Relaxed point defects in ThZr2N4 (Pnma)

Each is one defect in a periodic cell, named by the atoms that it adds and removes. Nearby atoms may have rearranged, and its site needn't be the most stable one. Unless it was free, the lattice is the bulk crystal's, which may come from another functional.

One interstitial Th atom (N48Th13Zr24, charge +4), loosely relaxed in r2SCAN:
85
Lattice="9.843 0 0 0 9.9505 0 0 0 11.5518" pbc="T T T"
N 6.207 4.138 0.395
N 6.165 1.088 0.47
N 6.168 7.189 0.538
N 9.066 0.785 0.925
N 9.071 7.493 0.924
N 9.095 4.138 0.961
Zr 0.795 9.12 1.2
Zr 0.766 2.49 1.266
Zr 4.149 4.132 1.329
Zr 0.777 5.8 1.266
Zr 4.149 0.895 1.388
Zr 4.16 7.363 1.433
Th 7.386 2.485 1.804
Th 7.403 5.76 1.812
N 2.051 0.812 2.035
N 2.049 7.472 2.035
N 2.049 4.138 2.055
Th 7.588 9.097 2.12
N 4.805 9.123 2.419
N 4.656 2.508 2.562
N 4.646 5.751 2.587
N 9.654 2.466 3.366
N 9.661 5.821 3.368
N 9.618 9.116 3.391
N 7.03 0.791 3.828
N 6.988 4.148 3.783
N 7.031 7.488 3.836
Th 2.366 2.512 4.026
Th 2.368 5.761 4.029
Th 2.325 9.117 4.034
Zr 5.676 2.542 4.509
Zr 5.692 5.798 4.517
Zr 5.591 9.15 4.508
Zr 9.118 0.868 4.616
Zr 9.095 4.136 4.556
Zr 9.122 7.406 4.622
N 4.1 7.477 4.746
N 4.11 0.818 4.762
N 4.105 4.137 4.894
N 1.333 0.83 5.53
N 1.235 4.136 5.464
N 1.343 7.443 5.537
N 8.556 2.505 6.193
N 8.552 5.806 6.195
N 8.58 9.128 6.25
N 5.583 2.482 6.628
N 5.565 5.852 6.636
N 5.588 9.109 6.694
Zr 3.943 1.118 6.791
Zr 3.914 7.221 6.766
Zr 4.161 4.166 7.028
Zr 0.734 2.528 7.119
Zr 0.736 5.783 7.129
Zr 0.707 9.13 7.164
Th 7.408 0.873 7.533
Th 7.405 7.434 7.545
Th 7.4 4.149 7.6
N 2.826 2.58 7.835
N 2.829 5.745 7.843
N 2.855 9.121 7.881
N 0.303 0.861 8.349
N 0.211 4.148 8.339
N 0.288 7.439 8.342
Zr 4.753 9.135 8.547
N 5.238 1.041 8.999
N 5.22 4.154 9.049
N 5.251 7.306 9.108
N 7.851 9.14 9.39
N 7.805 2.492 9.534
N 7.803 5.812 9.546
Th 2.499 4.148 9.828
Th 2.438 0.893 9.904
Th 2.479 7.405 9.919
Zr 9.116 0.867 10.303
Zr 9.145 7.399 10.3
Zr 5.696 2.561 10.367
Zr 9.062 4.134 10.364
Zr 5.704 5.689 10.381
N 0.754 2.498 10.7
N 0.764 5.803 10.698
N 0.826 9.124 10.666
Th 6.109 9.076 10.926
N 3.737 9.143 11.057
N 3.648 2.517 11.238
N 3.651 5.777 11.26

One interstitial Zr atom (N48Th12Zr25, charge +4), loosely relaxed in r2SCAN:
85
Lattice="9.843 0 0 0 9.9505 0 0 0 11.5518" pbc="T T T"
N 6.18 0.837 0.353
N 6.177 4.138 0.356
N 6.017 7.462 0.627
Zr 3.809 7.463 0.735
N 9.107 0.837 0.874
N 9.103 4.132 0.873
N 9.031 7.459 0.88
Zr 0.8 2.487 1.214
Zr 0.84 5.772 1.22
Zr 0.841 9.152 1.22
Zr 4.169 0.896 1.252
Zr 4.167 4.078 1.255
Th 7.343 2.489 1.748
Th 7.503 5.733 1.669
Th 7.503 9.197 1.673
N 2.061 0.833 2.007
N 2.06 4.138 2.01
N 2.075 7.46 1.995
N 4.66 2.486 2.521
N 4.532 5.642 2.582
N 4.531 9.286 2.581
Zr 5.21 7.466 2.933
N 9.645 5.79 3.22
N 9.644 9.138 3.219
N 9.692 2.488 3.259
N 7.05 0.891 3.721
N 7.05 4.079 3.72
N 7.074 7.468 3.685
Th 2.452 2.486 3.992
Th 2.49 5.773 4.023
Th 2.495 9.149 4.024
Zr 9.188 7.458 4.422
Zr 9.148 0.847 4.453
Zr 9.147 4.122 4.455
Zr 5.721 2.484 4.583
Zr 5.923 5.553 4.799
Zr 5.939 9.363 4.807
N 4.362 7.461 4.857
N 4.308 0.816 4.955
N 4.3 4.152 4.952
N 1.332 7.462 5.325
N 1.334 0.832 5.385
N 1.334 4.136 5.381
N 8.538 5.798 6.041
N 8.532 9.14 6.041
N 8.63 2.494 6.109
N 5.76 2.492 6.735
N 5.759 5.778 6.819
N 5.76 9.146 6.823
Zr 0.772 2.486 7.034
Zr 0.754 5.77 6.973
Zr 0.75 9.156 6.973
Zr 4.173 0.842 7.076
Zr 4.183 4.112 7.077
Zr 4.254 7.452 7.056
Th 7.501 0.859 7.558
Th 7.505 4.119 7.555
Th 7.507 7.463 7.571
N 2.871 2.489 7.827
N 2.845 5.838 7.756
N 2.845 9.094 7.757
N 0.2 0.81 8.207
N 0.203 4.163 8.207
N 0.22 7.462 8.178
N 5.112 0.824 9.093
N 5.11 4.152 9.097
N 5.173 7.461 9.064
N 7.785 2.489 9.517
Th 2.324 7.464 9.522
N 7.777 5.823 9.57
N 7.779 9.107 9.571
Th 2.477 0.845 9.784
Th 2.479 4.133 9.783
Zr 5.681 5.771 10.233
Zr 5.68 9.154 10.23
Zr 9.085 0.834 10.316
Zr 5.679 2.488 10.261
Zr 9.088 4.146 10.314
Zr 9.085 7.465 10.342
N 0.776 2.49 10.603
N 0.761 5.811 10.606
N 0.762 9.116 10.607
N 3.588 5.802 11.125
N 3.593 9.125 11.129
N 3.638 2.488 11.207

N in place of one Th atom (N49Th11Zr24, charge -1), loosely relaxed in r2SCAN:
84
Lattice="9.843 0 0 0 9.9505 0 0 0 11.5518" pbc="T T T"
N 6.167 0.815 0.391
N 6.177 4.13 0.427
N 6.167 7.433 0.385
N 9.091 0.815 0.8
N 9.094 4.129 0.904
N 9.089 7.421 0.89
Zr 0.752 2.473 1.176
Zr 0.775 5.794 1.22
Zr 0.804 9.128 1.17
Zr 4.163 0.82 1.312
Zr 4.173 4.133 1.321
Zr 4.159 7.452 1.309
Th 7.309 5.783 1.741
Th 7.371 9.09 1.673
Th 7.38 2.464 1.767
N 2.037 0.813 2.04
N 2.046 4.139 2.068
N 2.057 7.44 2.091
N 4.622 2.474 2.52
N 4.695 5.798 2.517
N 4.656 9.118 2.529
N 9.583 9.086 3.182
N 9.577 2.47 3.304
N 9.601 5.756 3.255
N 6.983 0.834 3.691
N 6.974 4.104 3.748
N 6.978 7.449 3.676
Th 2.303 2.466 3.998
Th 2.447 5.793 4.024
Th 2.477 9.113 4.035
Zr 9.073 0.645 4.4
Zr 9.075 4.239 4.436
Zr 5.571 2.522 4.511
Zr 9.082 7.45 4.503
Zr 5.723 9.163 4.518
Zr 5.73 5.847 4.572
N 4.155 0.818 4.92
N 4.097 4.176 4.855
N 4.158 7.449 4.853
N 1.171 0.846 5.424
N 1.205 4.075 5.441
N 1.295 7.444 5.374
N 8.65 9 5.96
N 8.523 5.798 6.074
N 8.409 2.2 6.268
N 5.655 2.641 6.639
N 5.663 9.047 6.64
N 5.654 5.814 6.705
N 8.172 1.352 7.005
Zr 4.096 4.181 6.971
Zr 4.125 7.461 6.985
Zr 0.788 9.121 7.04
Zr 4.544 0.827 7.107
Zr 0.969 2.463 7.141
Zr 0.65 5.773 7.065
Th 7.435 7.771 7.547
Th 7.255 4.185 7.703
N 2.809 5.813 7.818
N 2.865 9.088 7.8
N 2.877 2.555 7.862
N 0.117 4.07 8.182
N 0.154 7.484 8.216
N 0.424 0.816 8.335
N 5.163 4.164 9.093
N 5.105 7.493 9.095
N 4.94 0.843 9.22
N 7.758 5.779 9.522
N 7.765 2.579 9.679
N 7.769 9.028 9.68
Th 2.504 0.819 9.799
Th 2.514 7.479 9.776
Th 2.555 4.164 9.851
Zr 8.964 0.812 10.109
Zr 5.665 2.487 10.317
Zr 9.106 4.108 10.321
Zr 5.666 5.867 10.281
Zr 9.088 7.429 10.308
Zr 5.637 9.154 10.283
N 0.819 2.55 10.623
N 0.803 5.793 10.624
N 0.8 9.058 10.615
N 3.648 2.525 11.246
N 3.659 5.82 11.221
N 3.634 9.099 11.257

N in place of one Th atom (N49Th11Zr24, charge -3), loosely relaxed in r2SCAN:
84
Lattice="9.843 0 0 0 9.9505 0 0 0 11.5518" pbc="T T T"
N 6.168 0.813 0.42
N 6.178 4.13 0.449
N 6.178 7.448 0.41
N 9.101 0.817 0.778
N 9.091 4.14 0.902
N 9.085 7.447 0.897
Zr 0.794 2.462 1.172
Zr 0.774 5.798 1.242
Zr 0.769 9.127 1.196
Zr 4.17 0.816 1.317
Zr 4.18 4.135 1.329
Zr 4.17 7.46 1.308
Th 7.323 5.797 1.748
Th 7.394 9.12 1.741
Th 7.451 2.463 1.767
N 2.039 0.805 2.038
N 2.05 4.144 2.066
N 2.055 7.454 2.096
N 4.683 5.798 2.526
N 4.627 9.115 2.541
N 4.565 2.466 2.551
N 9.593 2.462 3.197
N 9.6 5.785 3.222
N 9.537 9.163 3.231
N 6.941 0.833 3.719
N 6.966 4.106 3.72
N 6.965 7.448 3.689
Th 2.291 2.464 4.005
Th 2.437 5.8 4.023
Th 2.422 9.13 4.042
Zr 9.068 4.206 4.425
Zr 5.568 2.475 4.494
Zr 9.084 7.486 4.478
Zr 5.674 9.121 4.532
Zr 8.96 0.754 4.633
Zr 5.721 5.807 4.575
N 4.136 0.8 4.937
N 4.089 4.175 4.864
N 4.146 7.434 4.861
N 1.16 0.857 5.447
N 1.203 4.091 5.419
N 1.3 7.454 5.375
N 8.505 2.641 5.87
N 8.66 8.911 6.006
N 8.535 5.816 6.086
N 5.614 2.593 6.629
N 8.192 1.729 6.685
N 5.658 5.78 6.701
N 5.647 9.02 6.651
Zr 4.135 4.172 6.983
Zr 4.12 7.451 6.994
Zr 4.541 0.809 7.118
Zr 0.925 2.439 7.141
Zr 0.637 5.759 7.061
Zr 0.742 9.104 7.06
Th 7.447 7.664 7.523
Th 7.366 3.97 7.636
N 2.804 5.785 7.818
N 2.857 9.064 7.809
N 2.86 2.523 7.858
N 0.11 4.073 8.189
N 0.165 7.458 8.235
N 0.423 0.814 8.342
N 5.154 4.119 9.115
N 5.111 7.465 9.111
N 4.962 0.826 9.226
N 7.779 5.773 9.564
N 7.783 9.031 9.683
Th 2.513 0.803 9.788
N 7.772 2.569 9.763
Th 2.55 4.144 9.846
Th 2.518 7.451 9.796
Zr 8.969 0.825 10.107
Zr 5.673 2.466 10.344
Zr 9.104 4.141 10.337
Zr 5.689 5.815 10.264
Zr 9.087 7.441 10.313
Zr 5.668 9.122 10.295
N 0.829 2.546 10.605
N 0.825 5.784 10.639
N 0.824 9.042 10.63
N 3.676 5.795 11.233
N 3.649 2.505 11.268
N 3.655 9.077 11.257

N in place of one Th atom (N49Th11Zr24, charge -5), loosely relaxed in r2SCAN:
84
Lattice="9.843 0 0 0 9.9505 0 0 0 11.5518" pbc="T T T"
N 6.184 0.819 0.349
N 6.183 4.166 0.437
N 6.188 7.452 0.413
N 9.097 0.826 0.779
N 9.113 4.153 0.91
N 9.099 7.465 0.904
Zr 0.787 2.468 1.17
Zr 0.775 9.139 1.184
Zr 4.176 0.837 1.276
Zr 4.192 4.149 1.291
Zr 0.781 5.811 1.274
Zr 4.19 7.481 1.29
Th 7.416 2.483 1.697
Th 7.398 9.131 1.727
Th 7.339 5.807 1.753
N 2.056 0.821 2.027
N 2.063 4.136 2.071
N 2.065 7.461 2.075
N 4.637 2.465 2.509
N 4.672 5.799 2.509
N 4.662 9.125 2.505
N 9.573 2.446 3.23
N 9.626 5.798 3.243
N 9.572 9.146 3.225
N 6.961 0.817 3.674
N 6.979 4.143 3.667
N 6.978 7.448 3.68
Th 2.394 2.466 4.008
Th 2.432 5.799 4.016
Th 2.41 9.127 4.026
Zr 5.672 2.462 4.498
Zr 9.077 4.114 4.476
Zr 9.089 7.494 4.464
Zr 5.682 9.115 4.527
Zr 8.98 0.835 4.629
Zr 5.712 5.787 4.55
N 4.138 4.156 4.826
N 4.146 7.448 4.837
N 4.162 0.803 4.888
N 1.218 0.819 5.399
N 1.289 4.134 5.373
N 1.289 7.45 5.377
N 8.654 2.576 5.987
N 8.639 8.993 6.004
N 8.55 5.785 6.107
N 5.61 2.561 6.591
N 5.645 9.004 6.641
N 5.66 5.784 6.665
Zr 0.767 2.448 7.036
Zr 4.153 4.137 6.955
Zr 0.665 5.773 7.049
Zr 4.131 7.438 6.968
Zr 0.737 9.11 7.042
Zr 4.513 0.811 7.11
Th 7.445 7.618 7.534
Th 7.448 3.836 7.575
N 2.86 2.533 7.786
N 2.82 5.781 7.815
N 2.839 9.03 7.767
N 0.168 4.09 8.219
N 0.179 7.456 8.217
N 0.412 0.818 8.316
N 7.312 1.786 8.981
N 5.157 4.11 9.087
N 5.114 7.442 9.096
N 4.792 0.736 9.201
N 7.816 5.824 9.582
N 7.766 8.943 9.661
Th 2.471 0.807 9.764
Th 2.576 4.109 9.781
Th 2.55 7.442 9.775
N 7.838 2.763 9.896
Zr 8.948 0.817 10.008
Zr 5.719 5.781 10.247
Zr 5.682 2.42 10.258
Zr 9.189 4.261 10.339
Zr 9.114 7.475 10.317
Zr 5.666 9.123 10.252
N 0.877 2.561 10.621
N 0.81 9.056 10.61
N 0.864 5.815 10.655
N 3.668 2.48 11.247
N 3.697 5.769 11.201
N 3.643 9.042 11.258

N in place of one Th atom (N49Th11Zr24, charge -2, atomic moments summing to 0.7 μB), loosely relaxed in r2SCAN:
84
Lattice="9.843 0 0 0 9.9505 0 0 0 11.5518" pbc="T T T"
N 6.163 0.814 0.41
N 6.175 4.131 0.444
N 6.172 7.439 0.399
N 9.091 0.814 0.793
N 9.095 4.126 0.913
N 9.083 7.435 0.902
Zr 0.771 2.461 1.171
Zr 0.769 5.797 1.236
Zr 0.781 9.126 1.18
Zr 4.157 0.815 1.308
Zr 4.175 4.132 1.323
Zr 4.162 7.454 1.306
Th 7.314 5.786 1.745
Th 7.372 9.106 1.699
Th 7.405 2.46 1.76
N 2.036 0.806 2.043
N 2.045 4.137 2.062
N 2.054 7.446 2.087
N 4.597 2.466 2.533
N 4.687 5.797 2.523
N 4.642 9.113 2.534
N 9.598 5.753 3.243
N 9.559 9.124 3.21
N 9.591 2.455 3.261
N 6.963 0.831 3.703
N 6.974 4.098 3.733
N 6.978 7.443 3.681
Th 2.304 2.463 4.003
Th 2.439 5.794 4.014
Th 2.452 9.108 4.036
Zr 9.077 4.201 4.438
Zr 9.034 0.675 4.487
Zr 5.564 2.493 4.502
Zr 9.091 7.447 4.487
Zr 5.701 9.135 4.526
Zr 5.731 5.821 4.576
N 4.15 0.802 4.929
N 4.097 4.18 4.859
N 4.159 7.437 4.861
N 1.176 0.839 5.431
N 1.215 4.085 5.432
N 1.301 7.438 5.374
N 8.487 2.52 6.004
N 8.658 8.953 5.969
N 8.534 5.808 6.083
N 5.624 2.616 6.636
N 5.656 9.03 6.649
N 5.662 5.79 6.706
N 8.149 1.673 6.79
Zr 4.113 4.168 6.979
Zr 4.126 7.453 6.995
Zr 4.545 0.817 7.119
Zr 0.936 2.458 7.14
Zr 0.651 5.772 7.076
Zr 0.763 9.124 7.052
Th 7.448 7.725 7.542
Th 7.304 4.093 7.692
N 2.809 5.797 7.825
N 2.86 9.075 7.805
N 2.862 2.532 7.863
N 0.135 4.081 8.203
N 0.158 7.477 8.232
N 0.414 0.822 8.332
N 5.165 4.141 9.105
N 5.104 7.477 9.106
N 4.953 0.832 9.226
N 7.767 5.773 9.548
N 7.77 2.581 9.74
N 7.771 9.025 9.68
Th 2.505 0.808 9.79
Th 2.554 4.151 9.849
Th 2.513 7.46 9.788
Zr 8.962 0.821 10.105
Zr 5.669 2.47 10.332
Zr 9.109 4.129 10.339
Zr 5.676 5.841 10.28
Zr 9.087 7.431 10.321
Zr 5.646 9.137 10.293
N 0.821 2.545 10.614
N 0.816 5.79 10.64
N 0.809 9.046 10.621
N 3.663 5.804 11.227
N 3.649 2.513 11.252
N 3.636 9.082 11.256

N in place of one Th atom (N49Th11Zr24, charge -4, atomic moments summing to 0.7 μB), loosely relaxed in r2SCAN:
84
Lattice="9.843 0 0 0 9.9505 0 0 0 11.5518" pbc="T T T"
N 6.165 0.816 0.422
N 6.172 4.142 0.434
N 6.174 7.463 0.411
N 9.1 0.82 0.78
N 9.084 4.146 0.905
N 9.079 7.449 0.902
Zr 0.794 2.457 1.188
Zr 0.767 5.793 1.247
Zr 0.768 9.12 1.204
Zr 4.168 0.83 1.317
Zr 4.176 4.142 1.323
Zr 4.169 7.472 1.304
Th 7.435 2.476 1.749
Th 7.325 5.804 1.748
Th 7.4 9.13 1.75
N 2.04 0.808 2.046
N 2.05 4.143 2.063
N 2.051 7.462 2.086
N 4.589 2.471 2.546
N 4.659 5.807 2.52
N 4.617 9.12 2.541
N 9.583 2.467 3.197
N 9.611 5.8 3.224
N 9.532 9.166 3.236
N 6.937 0.826 3.718
N 6.954 4.156 3.654
N 6.961 7.455 3.685
Th 2.32 2.48 4.028
Th 2.419 5.809 4.019
Th 2.411 9.145 4.043
Zr 9.054 4.182 4.434
Zr 5.617 2.483 4.51
Zr 9.083 7.498 4.474
Zr 5.667 9.122 4.528
Zr 5.703 5.807 4.564
Zr 8.953 0.8 4.675
N 4.142 0.813 4.933
N 4.102 4.166 4.854
N 4.139 7.44 4.859
N 1.171 0.865 5.439
N 1.236 4.137 5.408
N 1.296 7.465 5.376
N 8.471 2.692 5.818
N 8.657 8.913 6.022
N 8.529 5.815 6.099
N 5.598 2.59 6.633
N 5.647 9.013 6.645
N 8.367 1.742 6.746
N 5.65 5.775 6.69
Zr 4.112 4.147 6.976
Zr 0.642 5.74 7.048
Zr 4.128 7.434 6.991
Zr 4.533 0.795 7.113
Zr 0.792 2.4 7.132
Zr 0.748 9.085 7.072
Th 7.451 7.647 7.523
Th 7.38 3.93 7.608
N 2.819 2.523 7.845
N 2.802 5.785 7.831
N 2.874 9.056 7.8
N 0.094 4.081 8.196
N 0.175 7.449 8.239
N 0.5 0.757 8.407
N 5.144 4.11 9.108
N 5.122 7.46 9.107
N 4.971 0.82 9.22
N 7.778 5.778 9.576
N 7.79 9.031 9.684
Th 2.515 0.797 9.771
N 7.773 2.557 9.781
Th 2.534 4.127 9.828
Th 2.518 7.441 9.8
Zr 8.989 0.822 10.105
Zr 5.668 2.459 10.334
Zr 9.089 4.145 10.338
Zr 5.688 5.797 10.257
Zr 9.09 7.443 10.32
Zr 5.673 9.111 10.298
N 0.825 2.553 10.617
N 0.821 5.78 10.641
N 0.826 9.012 10.651
N 3.672 5.788 11.224
N 3.66 9.07 11.25
N 3.65 2.5 11.267

N in place of one Zr atom (N49Th12Zr23, charge +1), loosely relaxed in r2SCAN:
84
Lattice="9.843 0 0 0 9.9505 0 0 0 11.5518" pbc="T T T"
N 6.571 0.83 0.109
N 6.154 4.057 0.425
N 6.15 7.55 0.429
N 9.072 4.154 0.906
N 9.071 7.444 0.905
N 9.158 0.822 0.951
Zr 4.097 4.199 1.115
Zr 4.094 7.408 1.122
Zr 0.705 5.804 1.232
Zr 0.82 2.44 1.253
Zr 0.825 9.168 1.256
Th 7.28 5.804 1.702
Th 7.452 2.482 1.757
Th 7.459 9.13 1.762
N 1.937 0.827 2.114
N 2.097 4.109 2.111
N 2.098 7.492 2.116
N 4.605 0.833 2.17
N 4.658 2.006 2.301
N 4.653 9.61 2.289
N 4.647 5.799 2.436
N 9.578 2.487 3.298
N 9.585 5.805 3.269
N 9.577 9.117 3.297
N 6.97 0.82 3.703
N 6.948 4.118 3.667
N 6.946 7.476 3.668
Th 2.415 5.794 3.952
Th 2.329 2.471 4.084
Th 2.332 9.127 4.09
Zr 5.684 5.807 4.45
Zr 9.056 0.82 4.512
Zr 9.071 4.152 4.486
Zr 9.069 7.443 4.49
Zr 5.738 2.474 4.686
Zr 5.736 9.137 4.696
N 4.185 4.011 4.788
N 4.187 7.585 4.788
N 4.202 0.822 4.896
N 1.256 4.14 5.381
N 1.256 7.451 5.378
N 1.228 0.82 5.465
N 8.528 2.509 6.117
N 8.55 5.81 6.116
N 8.528 9.114 6.122
N 5.626 5.797 6.566
N 5.705 2.48 6.726
N 5.71 9.128 6.734
Zr 4.157 4.158 6.973
Zr 0.722 5.806 7.001
Zr 4.169 7.434 6.977
Zr 4.086 0.821 7.103
Zr 0.703 2.469 7.104
Zr 0.707 9.148 7.11
Th 7.451 0.837 7.564
Th 7.412 4.153 7.563
Th 7.42 7.457 7.563
N 2.856 5.806 7.718
N 2.838 2.514 7.795
N 2.839 9.091 7.796
N 0.086 0.829 8.236
N 0.245 4.169 8.264
N 0.238 7.437 8.261
N 5.198 4.189 8.989
N 5.195 7.418 8.987
N 5.036 0.828 9.136
N 7.778 2.551 9.446
N 7.778 9.064 9.452
N 7.774 5.807 9.557
Th 2.461 4.15 9.696
Th 2.461 7.458 9.696
Th 2.578 0.825 10.056
Zr 5.692 5.806 10.178
Zr 5.687 2.462 10.315
Zr 9.102 4.129 10.319
Zr 9.1 7.473 10.321
Zr 5.692 9.151 10.318
Zr 8.959 0.828 10.396
N 0.754 2.473 10.648
N 0.751 9.141 10.647
N 0.763 5.807 10.655
N 3.632 2.703 11.071
N 3.636 8.896 11.072
N 3.668 5.801 11.28

N in place of one Zr atom (N49Th12Zr23, charge -1), loosely relaxed in r2SCAN:
84
Lattice="9.843 0 0 0 9.9505 0 0 0 11.5518" pbc="T T T"
N 6.207 4.11 0.434
N 6.21 7.515 0.436
N 6.198 0.839 0.487
N 9.15 0.828 0.804
N 9.084 4.115 0.899
N 9.082 7.488 0.901
Zr 0.795 2.467 1.129
Zr 0.799 9.137 1.132
Zr 0.743 5.801 1.249
Zr 4.12 0.845 1.271
Zr 4.17 4.153 1.318
Zr 4.172 7.492 1.321
Th 7.429 2.474 1.742
Th 7.433 9.159 1.743
Th 7.319 5.813 1.776
N 2.026 0.828 2.049
N 2.043 4.15 2.062
N 2.043 7.457 2.065
N 4.686 5.809 2.513
N 4.538 2.456 2.625
N 4.537 9.154 2.632
N 9.535 5.807 3.243
N 9.58 2.472 3.265
N 9.579 9.145 3.262
N 6.96 4.148 3.713
N 6.961 7.459 3.718
N 6.896 0.825 3.818
Th 2.288 2.537 3.935
Th 2.295 9.092 3.939
Th 2.462 5.816 4.041
Zr 5.741 2.66 4.494
Zr 9.094 4.158 4.489
Zr 9.098 7.472 4.49
Zr 5.746 8.948 4.503
Zr 9.027 0.838 4.591
Zr 5.668 5.805 4.631
N 4.157 4.179 4.903
N 4.163 7.433 4.908
N 3.971 0.836 5.233
N 1.279 0.835 5.35
N 1.256 4.151 5.365
N 1.262 7.466 5.361
N 8.59 2.479 6.111
N 8.58 5.797 6.067
N 8.594 9.112 6.105
N 4.377 0.857 6.312
N 5.825 2.715 6.607
N 5.834 8.881 6.611
N 5.725 5.798 6.725
Zr 0.747 2.498 7.06
Zr 4.171 4.11 7.074
Zr 0.769 5.793 7.066
Zr 4.175 7.49 7.078
Zr 0.748 9.087 7.064
Th 6.992 0.818 7.522
Th 7.482 4.138 7.524
Th 7.485 7.449 7.522
N 2.847 5.802 7.843
N 2.757 2.721 7.915
N 2.756 8.871 7.917
N 0.131 4.173 8.217
N 0.127 7.42 8.216
N 0.472 0.822 8.26
N 5.156 4.137 9.116
N 5.154 7.459 9.12
N 5.234 0.821 9.198
Th 2.808 0.819 9.366
N 7.784 2.46 9.493
N 7.787 9.146 9.492
N 7.77 5.801 9.595
Th 2.491 4.14 9.83
Th 2.493 7.458 9.832
Zr 9.228 0.83 10.149
Zr 5.712 2.502 10.343
Zr 9.062 4.146 10.315
Zr 5.657 5.793 10.264
Zr 9.061 7.469 10.317
Zr 5.711 9.082 10.349
N 0.777 2.554 10.596
N 0.779 9.05 10.597
N 0.743 5.805 10.665
N 3.682 2.477 11.235
N 3.682 9.109 11.247
N 3.677 5.794 11.271

N in place of one Zr atom (N49Th12Zr23, charge -3), loosely relaxed in r2SCAN:
84
Lattice="9.843 0 0 0 9.9505 0 0 0 11.5518" pbc="T T T"
N 6.201 4.126 0.369
N 6.207 7.499 0.386
N 6.193 0.845 0.456
N 9.144 0.834 0.852
N 9.083 4.14 0.925
N 9.079 7.467 0.938
Zr 0.853 2.453 1.228
Zr 0.814 9.114 1.221
Zr 4.142 0.836 1.268
Zr 4.183 4.181 1.304
Zr 0.747 5.787 1.27
Zr 4.181 7.504 1.323
Th 7.481 2.485 1.716
Th 7.307 5.825 1.79
Th 7.399 9.153 1.801
N 2.07 4.164 2.04
N 2.059 0.822 2.079
N 2.071 7.452 2.056
N 4.753 5.821 2.464
N 4.577 2.497 2.574
N 4.618 9.147 2.571
N 9.633 2.487 3.287
N 9.623 5.808 3.297
N 9.621 9.139 3.28
N 7.038 0.808 3.633
N 7.025 4.171 3.651
N 7.009 7.466 3.703
Th 2.463 5.852 4.047
Th 2.467 2.528 4.087
Th 2.438 9.178 4.062
Zr 5.755 2.506 4.352
Zr 9.104 4.17 4.484
Zr 9.109 7.504 4.486
Zr 9.086 0.849 4.553
Zr 5.698 5.791 4.635
Zr 5.722 9.076 4.58
N 4.133 4.361 4.863
N 4.171 7.454 4.899
N 4.239 0.744 4.996
N 1.26 0.858 5.432
N 1.268 7.49 5.416
N 1.271 4.136 5.46
N 4.229 1.862 5.811
N 8.448 2.445 6.143
N 8.557 5.74 6.089
N 8.576 9.106 6.105
N 5.471 2.253 6.454
N 5.72 5.74 6.739
N 5.837 8.892 6.68
Zr 4.021 4.111 7.027
Zr 0.719 2.47 7.107
Zr 0.732 5.749 7.078
Zr 4.181 7.55 7.076
Zr 0.73 9.057 7.082
Th 7.414 4.085 7.541
Th 7.472 7.386 7.527
Th 7.077 0.729 7.56
N 2.834 5.754 7.832
N 2.73 8.848 7.95
N 2.651 2.736 8.056
N 0.048 4.155 8.234
N 0.103 7.401 8.235
N 0.422 0.796 8.297
N 5.201 4.081 9.016
N 5.117 7.436 9.124
N 5.217 0.798 9.178
Th 2.793 0.804 9.398
N 7.785 2.443 9.526
N 7.779 9.126 9.498
N 7.748 5.779 9.564
Th 2.442 4.132 9.885
Th 2.477 7.44 9.851
Zr 9.233 0.836 10.228
Zr 5.642 5.745 10.244
Zr 5.699 2.465 10.338
Zr 9.024 4.148 10.344
Zr 5.705 9.052 10.349
Zr 9.039 7.477 10.362
N 0.757 9.028 10.647
N 0.758 2.539 10.652
N 0.72 5.797 10.675
N 3.67 2.455 11.217
N 3.681 5.772 11.245
N 3.675 9.105 11.241

N in place of one Zr atom (N49Th12Zr23, charge -5), loosely relaxed in r2SCAN:
84
Lattice="9.843 0 0 0 9.9505 0 0 0 11.5518" pbc="T T T"
N 6.199 0.818 0.443
N 6.203 4.123 0.405
N 6.196 7.458 0.405
N 9.13 0.838 0.828
N 9.093 4.132 0.933
N 9.082 7.449 0.934
Zr 0.788 2.462 1.18
Zr 0.773 9.147 1.211
Zr 4.152 0.795 1.253
Zr 4.167 4.109 1.319
Zr 0.772 5.807 1.262
Zr 4.176 7.433 1.321
Th 7.363 2.468 1.789
Th 7.342 5.794 1.797
Th 7.362 9.119 1.799
N 2.057 0.816 2.082
N 2.066 4.132 2.07
N 2.06 7.449 2.065
N 4.696 2.49 2.482
N 4.687 5.791 2.527
N 4.684 9.102 2.471
N 9.631 2.48 3.289
N 9.616 5.798 3.276
N 9.575 9.132 3.257
N 7.003 0.832 3.604
N 7.002 4.178 3.704
N 6.993 7.421 3.69
Th 2.327 2.482 4.031
Th 2.449 5.795 4.042
Th 2.401 9.12 4.03
Zr 5.623 2.478 4.537
Zr 9.079 4.133 4.496
Zr 9.091 7.479 4.485
Zr 9.033 0.831 4.608
Zr 5.712 5.807 4.61
Zr 5.663 9.112 4.591
N 4.105 0.677 4.756
N 4.11 4.114 4.878
N 4.121 7.415 4.875
N 1.235 0.832 5.419
N 1.26 4.142 5.411
N 1.268 7.467 5.4
N 5.005 0.917 5.773
N 8.578 2.481 6.09
N 8.594 5.825 6.073
N 8.571 9.12 6.075
N 5.902 2.996 6.703
N 5.676 5.809 6.725
N 5.837 8.671 6.659
Zr 0.729 2.503 7.095
Zr 4.203 4.108 7.064
Zr 0.782 5.812 7.065
Zr 4.175 7.473 7.057
Zr 0.748 9.115 7.079
Th 6.651 0.875 7.384
Th 7.514 4.203 7.565
Th 7.501 7.487 7.554
N 2.733 2.733 7.945
N 2.824 5.811 7.877
N 2.736 8.89 7.934
N 0.144 4.194 8.242
N 0.138 7.437 8.237
N 0.487 0.827 8.319
N 5.181 0.841 9.185
N 5.097 4.161 9.179
N 5.118 7.472 9.161
Th 2.762 0.841 9.406
N 7.786 9.127 9.548
N 7.786 2.49 9.55
N 7.773 5.807 9.649
Th 2.496 4.164 9.827
Th 2.489 7.481 9.835
Zr 9.158 0.828 10.163
Zr 5.654 5.825 10.307
Zr 5.704 9.1 10.349
Zr 5.703 2.548 10.353
Zr 9.062 4.137 10.363
Zr 9.059 7.469 10.365
N 0.773 2.561 10.632
N 0.746 5.811 10.679
N 0.762 9.047 10.652
N 3.671 2.498 11.226
N 3.674 9.156 11.212
N 3.658 5.831 11.262
